Relaxed structures: In0.4375Ga0.5625Sb/In0.125Al0.875Sb on GaSb(001)

Each layer is strained to the substrate's lattice, and an alloy is one quasirandom cell.

A superlattice of the two layers (Al20Ga14In14Sb48), relaxed in r2SCAN:
96
Lattice="8.6394 0 0 0 8.6394 0 0 0 38.309" pbc="T T T"
Ga 4.323 4.354 0.87
In 8.626 4.361 0.864
Ga 4.324 8.6 0.88
In 8.627 8.598 0.862
Sb 6.392 0.001 2.531
Sb 6.376 4.321 2.508
Sb 2.253 4.416 2.463
Sb 2.24 8.534 2.485
In 2.196 2.168 4.091
Ga 6.417 2.176 4.061
Ga 2.207 6.461 4.087
Ga 6.433 6.466 4.051
Sb 8.629 6.408 5.533
Sb 8.52 2.25 5.638
Sb 4.332 6.476 5.657
Sb 4.419 2.154 5.765
Ga 4.35 4.351 7.225
Ga 8.587 4.366 7.211
Ga 4.367 8.599 7.23
In 8.599 8.613 7.237
Sb 2.16 4.324 8.687
Sb 2.269 0.003 8.783
Sb 6.457 4.416 8.81
Sb 6.375 8.541 8.906
In 2.237 2.191 10.485
In 6.418 2.184 10.491
In 2.217 6.455 10.481
Ga 6.409 6.453 10.483
Sb 8.532 6.476 12.001
Sb 0.008 2.16 12.119
Sb 4.419 6.462 12.214
Sb 4.331 2.168 12.335
Ga 4.368 4.353 13.805
In 8.599 4.359 13.79
Ga 4.37 8.598 13.807
In 8.601 8.596 13.788
Sb 2.259 4.418 15.346
Sb 2.251 8.531 15.364
Sb 6.384 4.321 15.487
Sb 6.398 8.636 15.505
In 2.207 2.165 16.972
Ga 6.417 2.171 17.028
Ga 2.215 6.462 16.975
Ga 6.431 6.467 17.026
Sb 0.027 6.4 18.451
Sb 8.558 2.243 18.555
Sb 4.297 6.477 18.604
Sb 4.387 2.157 18.71
Al 0.01 4.356 20.144
In 0.014 8.607 20.147
Al 4.313 4.35 20.198
Al 4.311 8.605 20.199
Sb 6.496 4.43 21.698
Sb 2.231 0.001 21.839
Sb 2.147 4.324 21.756
Sb 6.411 8.533 21.778
In 6.477 2.181 23.344
Al 2.166 2.18 23.354
Al 2.165 6.464 23.36
Al 6.476 6.461 23.389
Sb 0.008 6.479 24.928
Sb 4.314 6.468 24.936
Sb 0.083 2.162 24.987
Sb 4.24 2.169 24.996
Al 0.014 4.334 26.509
Al 4.309 4.333 26.508
Al 0.014 8.627 26.509
Al 4.308 8.626 26.508
Sb 6.473 4.321 28.043
Sb 6.482 0.001 28.06
Sb 2.17 4.329 28.062
Sb 2.16 8.633 28.079
Al 2.172 2.172 29.614
Al 6.471 2.172 29.614
Al 2.171 6.47 29.614
Al 6.469 6.47 29.614
Sb 0.005 2.242 31.145
Sb 0.011 6.399 31.131
Sb 4.319 2.16 31.189
Sb 4.309 6.481 31.177
Al 4.305 4.328 32.737
Al 4.301 8.633 32.737
Al 0.024 4.329 32.781
In 0.027 8.633 32.789
Sb 6.461 4.391 34.268
Sb 6.371 8.567 34.35
Sb 2.277 0.006 34.442
Sb 2.192 4.318 34.36
Al 6.423 6.459 35.921
Al 2.228 2.18 35.968
In 6.422 2.18 35.967
Al 2.218 6.463 35.954
Sb 8.622 6.478 37.371
Sb 0.091 2.161 37.495
Sb 4.339 6.467 37.586
Sb 4.241 2.167 37.706
